Relaxed structures from a DFT study of SiF2 adsorbed on Ir(211)

They can include metastable forms and reference structures, such as a clean host or a free molecule. Learned potentials proposed many of the starting structures, and made any amorphous part.

A slab (F2Ir72Si), relaxed in rev-vdW-DF2 with the first 36 atoms held:
75
Lattice="10.5678 0 0 -2.1136 10.3543 0 0 0 25" pbc="T T F"
Ir 9.511 0.863 6
Ir 7.397 2.589 6
Ir 5.284 4.314 6
Ir 3.17 6.04 6
Ir 1.057 7.766 6
Ir -1.057 9.492 6
Ir 3.523 0 6.788
Ir 1.409 1.726 6.788
Ir -0.705 3.451 6.788
Ir 7.75 5.177 6.788
Ir 5.636 6.903 6.788
Ir 3.523 8.629 6.788
Ir 5.988 0.863 7.575
Ir 3.875 2.589 7.575
Ir 1.761 4.314 7.575
Ir -0.352 6.04 7.575
Ir 8.102 7.766 7.575
Ir 5.988 9.492 7.575
Ir 0 0 8.363
Ir 8.454 1.726 8.363
Ir 6.341 3.451 8.363
Ir 4.227 5.177 8.363
Ir 2.114 6.903 8.363
Ir 0 8.629 8.363
Ir 2.466 0.863 9.151
Ir 0.352 2.589 9.151
Ir 8.806 4.314 9.151
Ir 6.693 6.04 9.151
Ir 4.579 7.766 9.151
Ir 2.466 9.492 9.151
Ir 7.045 0 9.938
Ir 4.932 1.726 9.938
Ir 2.818 3.451 9.938
Ir 0.705 5.177 9.938
Ir -1.409 6.903 9.938
Ir 7.045 8.629 9.938
Ir 9.495 0.844 10.718
Ir 7.385 2.569 10.716
Ir 5.268 4.295 10.721
Ir 3.153 6.024 10.716
Ir 1.041 7.746 10.718
Ir -1.073 9.471 10.722
Ir 1.387 1.701 11.458
Ir 9.845 3.425 11.455
Ir 7.728 5.148 11.457
Ir 5.612 6.876 11.457
Ir 3.5 8.605 11.455
Ir 1.389 10.328 11.458
Ir 5.995 0.873 12.255
Ir 3.882 2.598 12.256
Ir 1.769 4.323 12.255
Ir -0.348 6.043 12.259
Ir 8.105 7.77 12.258
Ir 5.991 9.496 12.259
Ir 10.566 0 13.146
Ir 8.449 1.722 13.145
Ir 6.343 3.45 13.138
Ir 4.225 5.179 13.138
Ir 2.11 6.897 13.145
Ir 0 8.627 13.146
Ir 2.452 0.846 13.776
Ir 0.327 2.57 13.779
Ir 8.798 4.298 13.777
Ir 6.684 6.03 13.775
Ir 4.564 7.755 13.777
Ir 2.452 9.463 13.779
Ir 4.878 1.646 14.53
Ir 2.751 3.384 14.53
Ir 0.643 5.105 14.502
Ir 9.099 6.826 14.502
Ir 6.981 8.555 14.502
Ir 4.873 10.28 14.502
Si 4.42 3.257 16.201
F 5.411 4.47 16.544
F 3.991 2.731 17.653

A slab (F2Ir72Si), relaxed in rev-vdW-DF2 with the first 36 atoms held:
75
Lattice="10.5678 0 0 -2.1136 10.3543 0 0 0 25" pbc="T T F"
Ir 9.511 0.863 6
Ir 7.397 2.589 6
Ir 5.284 4.314 6
Ir 3.17 6.04 6
Ir 1.057 7.766 6
Ir -1.057 9.492 6
Ir 3.523 0 6.788
Ir 1.409 1.726 6.788
Ir -0.705 3.451 6.788
Ir 7.75 5.177 6.788
Ir 5.636 6.903 6.788
Ir 3.523 8.629 6.788
Ir 5.988 0.863 7.575
Ir 3.875 2.589 7.575
Ir 1.761 4.314 7.575
Ir -0.352 6.04 7.575
Ir 8.102 7.766 7.575
Ir 5.988 9.492 7.575
Ir 0 0 8.363
Ir 8.454 1.726 8.363
Ir 6.341 3.451 8.363
Ir 4.227 5.177 8.363
Ir 2.114 6.903 8.363
Ir 0 8.629 8.363
Ir 2.466 0.863 9.151
Ir 0.352 2.589 9.151
Ir 8.806 4.314 9.151
Ir 6.693 6.04 9.151
Ir 4.579 7.766 9.151
Ir 2.466 9.492 9.151
Ir 7.045 0 9.938
Ir 4.932 1.726 9.938
Ir 2.818 3.451 9.938
Ir 0.705 5.177 9.938
Ir -1.409 6.903 9.938
Ir 7.045 8.629 9.938
Ir 9.5 0.842 10.717
Ir 7.379 2.575 10.71
Ir 5.265 4.298 10.714
Ir 3.151 6.019 10.716
Ir 1.041 7.75 10.72
Ir -1.073 9.477 10.716
Ir 7.727 5.157 11.447
Ir 1.381 1.689 11.467
Ir 9.839 3.418 11.452
Ir 5.613 6.874 11.458
Ir 3.499 8.601 11.46
Ir 1.388 10.331 11.454
Ir -0.351 6.05 12.249
Ir 5.994 9.489 12.249
Ir 6.001 0.862 12.258
Ir 3.882 2.587 12.256
Ir 1.764 4.317 12.257
Ir 8.109 7.782 12.253
Ir 8.452 1.74 13.113
Ir 6.338 3.446 13.144
Ir 4.222 5.179 13.138
Ir 2.106 6.912 13.147
Ir -0.017 8.64 13.14
Ir -0.003 0.034 13.342
Ir 2.48 0.844 13.79
Ir 0.367 2.628 13.785
Ir 8.793 4.321 13.767
Ir 6.673 5.989 13.768
Ir 4.551 7.75 13.777
Ir 2.453 9.476 13.783
Ir 4.887 1.657 14.501
Ir 2.787 3.39 14.503
Ir 0.65 5.13 14.498
Ir 9.091 6.827 14.491
Ir 6.966 8.488 14.496
Ir 4.919 10.293 14.525
Si 9.248 0.516 15.434
F 9.315 1.988 16.139
F 7.742 10.079 16.728

A slab (F2Ir72Si), relaxed in rev-vdW-DF2 with the first 36 atoms held:
75
Lattice="10.5678 0 0 -2.1136 10.3543 0 0 0 25" pbc="T T F"
Ir 9.511 0.863 6
Ir 7.397 2.589 6
Ir 5.284 4.314 6
Ir 3.17 6.04 6
Ir 1.057 7.766 6
Ir -1.057 9.492 6
Ir 3.523 0 6.788
Ir 1.409 1.726 6.788
Ir -0.705 3.451 6.788
Ir 7.75 5.177 6.788
Ir 5.636 6.903 6.788
Ir 3.523 8.629 6.788
Ir 5.988 0.863 7.575
Ir 3.875 2.589 7.575
Ir 1.761 4.314 7.575
Ir -0.352 6.04 7.575
Ir 8.102 7.766 7.575
Ir 5.988 9.492 7.575
Ir 0 0 8.363
Ir 8.454 1.726 8.363
Ir 6.341 3.451 8.363
Ir 4.227 5.177 8.363
Ir 2.114 6.903 8.363
Ir 0 8.629 8.363
Ir 2.466 0.863 9.151
Ir 0.352 2.589 9.151
Ir 8.806 4.314 9.151
Ir 6.693 6.04 9.151
Ir 4.579 7.766 9.151
Ir 2.466 9.492 9.151
Ir 7.045 0 9.938
Ir 4.932 1.726 9.938
Ir 2.818 3.451 9.938
Ir 0.705 5.177 9.938
Ir -1.409 6.903 9.938
Ir 7.045 8.629 9.938
Ir 9.491 0.842 10.719
Ir 7.381 2.565 10.719
Ir 5.272 4.296 10.713
Ir 3.153 6.019 10.717
Ir 1.04 7.745 10.716
Ir -1.073 9.476 10.713
Ir 1.386 1.703 11.454
Ir 9.838 3.421 11.462
Ir 7.732 5.15 11.454
Ir 5.614 6.875 11.452
Ir 3.489 8.588 11.467
Ir 1.387 10.327 11.452
Ir 5.99 0.862 12.258
Ir 3.875 2.601 12.252
Ir 1.764 4.323 12.257
Ir -0.345 6.045 12.258
Ir 8.114 7.769 12.253
Ir 5.987 9.493 12.258
Ir 8.455 1.727 13.145
Ir 6.326 3.447 13.138
Ir 4.239 5.176 13.128
Ir -0.003 8.641 13.126
Ir 8.453 10.34 13.137
Ir 2.135 6.93 13.262
Ir 2.448 0.855 13.778
Ir 0.337 2.547 13.781
Ir 8.769 4.291 13.781
Ir 6.689 6.021 13.776
Ir 4.606 7.764 13.788
Ir 2.46 9.518 13.787
Ir 4.869 1.671 14.498
Ir 2.759 3.373 14.501
Ir 0.61 5.062 14.517
Ir 9.093 6.829 14.501
Ir 7.003 8.556 14.499
Ir 4.886 10.297 14.508
Si 1.919 6.662 15.61
F 3.189 6.246 16.501
F 1.263 7.824 16.503

A slab (F2Ir72Si), relaxed in rev-vdW-DF2 with the first 36 atoms held:
75
Lattice="10.5678 0 0 -2.1136 10.3543 0 0 0 25" pbc="T T F"
Ir 9.511 0.863 6
Ir 7.397 2.589 6
Ir 5.284 4.314 6
Ir 3.17 6.04 6
Ir 1.057 7.766 6
Ir -1.057 9.492 6
Ir 3.523 0 6.788
Ir 1.409 1.726 6.788
Ir -0.705 3.451 6.788
Ir 7.75 5.177 6.788
Ir 5.636 6.903 6.788
Ir 3.523 8.629 6.788
Ir 5.988 0.863 7.575
Ir 3.875 2.589 7.575
Ir 1.761 4.314 7.575
Ir -0.352 6.04 7.575
Ir 8.102 7.766 7.575
Ir 5.988 9.492 7.575
Ir 0 0 8.363
Ir 8.454 1.726 8.363
Ir 6.341 3.451 8.363
Ir 4.227 5.177 8.363
Ir 2.114 6.903 8.363
Ir 0 8.629 8.363
Ir 2.466 0.863 9.151
Ir 0.352 2.589 9.151
Ir 8.806 4.314 9.151
Ir 6.693 6.04 9.151
Ir 4.579 7.766 9.151
Ir 2.466 9.492 9.151
Ir 7.045 0 9.938
Ir 4.932 1.726 9.938
Ir 2.818 3.451 9.938
Ir 0.705 5.177 9.938
Ir -1.409 6.903 9.938
Ir 7.045 8.629 9.938
Ir 9.495 0.847 10.723
Ir 7.386 2.575 10.72
Ir 5.268 4.294 10.723
Ir 3.155 6.024 10.722
Ir 1.043 7.749 10.723
Ir -1.07 9.471 10.716
Ir 1.383 1.703 11.458
Ir 9.839 3.434 11.471
Ir 7.729 5.156 11.454
Ir 5.617 6.875 11.455
Ir 3.503 8.607 11.452
Ir 1.389 10.328 11.454
Ir 1.759 4.317 12.246
Ir 5.993 0.868 12.257
Ir 3.876 2.595 12.257
Ir -0.349 6.034 12.269
Ir 8.114 7.758 12.258
Ir 5.99 9.498 12.253
Ir 8.452 1.719 13.14
Ir 6.341 3.448 13.146
Ir 4.223 5.178 13.148
Ir 2.113 6.902 13.145
Ir 0.004 8.622 13.15
Ir -2.113 10.351 13.142
Ir 2.459 0.847 13.779
Ir 0.364 2.55 13.77
Ir 6.668 6.029 13.773
Ir 4.57 7.753 13.775
Ir 2.453 9.479 13.777
Ir 8.754 4.284 13.857
Ir 4.872 1.652 14.498
Ir 2.775 3.379 14.5
Ir 9.077 6.892 14.513
Ir 6.984 8.565 14.496
Ir 4.87 10.276 14.503
Ir 0.691 5.108 14.554
Si 9.604 4.377 16.058
F 9.76 3.02 16.901
F 8.957 5.368 17.155
